Relaxed structures: Ru(0001) on N-ended TaN(0001) (tungsten carbide structure)

The metal film is strained to fit the substrate, and the learned potential PET-MAD placed it. DFT then relaxed the substrate's upper half and the film's two nearest planes, with the rest of the film rigid.

The substrate's slab alone (21 N and 21 Ta atoms), relaxed in r2SCAN+rVV10:
42
Lattice="1.4649 -7.6119 0 7.3246 -2.5373 0 0 0 26.2986" pbc="T T F"
Ta 4.399 -7.615 5.5
Ta 7.329 -7.615 5.5
Ta 2.934 -5.078 5.5
Ta 5.864 -5.078 5.5
Ta 1.469 -2.54 5.5
Ta 4.399 -2.54 5.5
Ta 0.004 -0.003 5.5
N 5.859 -8.457 6.962
N 1.464 -5.92 6.962
N 4.394 -5.92 6.962
N 7.324 -5.92 6.962
N 2.929 -3.382 6.962
N 5.859 -3.382 6.962
N 1.465 -0.845 6.962
Ta 4.395 -7.612 8.377
Ta 7.325 -7.612 8.377
Ta 2.93 -5.075 8.377
Ta 5.86 -5.075 8.377
Ta 1.465 -2.537 8.377
Ta 4.395 -2.537 8.377
Ta 0 0 8.377
N 5.86 -8.457 9.773
N 1.465 -5.92 9.773
N 4.395 -5.92 9.773
N 7.325 -5.92 9.773
N 2.93 -3.383 9.773
N 5.86 -3.383 9.773
N 1.465 -0.846 9.773
Ta 4.393 -7.612 11.345
Ta 7.323 -7.612 11.345
Ta 2.928 -5.074 11.345
Ta 5.858 -5.074 11.345
Ta 1.463 -2.537 11.345
Ta 4.393 -2.537 11.345
Ta 7.323 -2.537 11.345
N 5.854 -8.46 12.383
N 1.46 -5.922 12.383
N 4.389 -5.922 12.383
N 7.319 -5.922 12.383
N 2.925 -3.385 12.383
N 5.854 -3.385 12.383
N 1.46 -0.848 12.383

The strained film alone (36 Ru atoms), relaxed in r2SCAN+rVV10:
36
Lattice="1.4649 -7.6119 0 7.3246 -2.5373 0 0 0 26.2986" pbc="T T F"
Ru 7.56 -7.624 14.654
Ru 5.119 -6.778 14.654
Ru 2.677 -5.933 14.654
Ru 7.072 -5.087 14.654
Ru 4.63 -4.241 14.654
Ru 2.189 -3.395 14.654
Ru 6.584 -2.55 14.654
Ru 4.142 -1.704 14.654
Ru 1.7 -0.858 14.654
Ru 7.073 -9.034 16.772
Ru 4.631 -8.189 16.772
Ru 2.189 -7.343 16.772
Ru 6.584 -6.497 16.772
Ru 4.143 -5.652 16.772
Ru 1.701 -4.806 16.772
Ru 6.096 -3.96 16.772
Ru 3.654 -3.114 16.772
Ru 1.213 -2.268 16.772
Ru 7.563 -7.627 18.95
Ru 5.122 -6.781 18.95
Ru 2.68 -5.935 18.95
Ru 7.075 -5.089 18.95
Ru 4.633 -4.244 18.95
Ru 2.192 -3.398 18.95
Ru 6.587 -2.552 18.95
Ru 4.145 -1.706 18.95
Ru 1.704 -0.861 18.95
Ru 7.075 -9.036 21.077
Ru 4.633 -8.191 21.077
Ru 2.192 -7.345 21.077
Ru 6.587 -6.499 21.077
Ru 4.145 -5.653 21.077
Ru 1.704 -4.808 21.077
Ru 6.098 -3.962 21.077
Ru 3.657 -3.116 21.077
Ru 1.215 -2.27 21.077
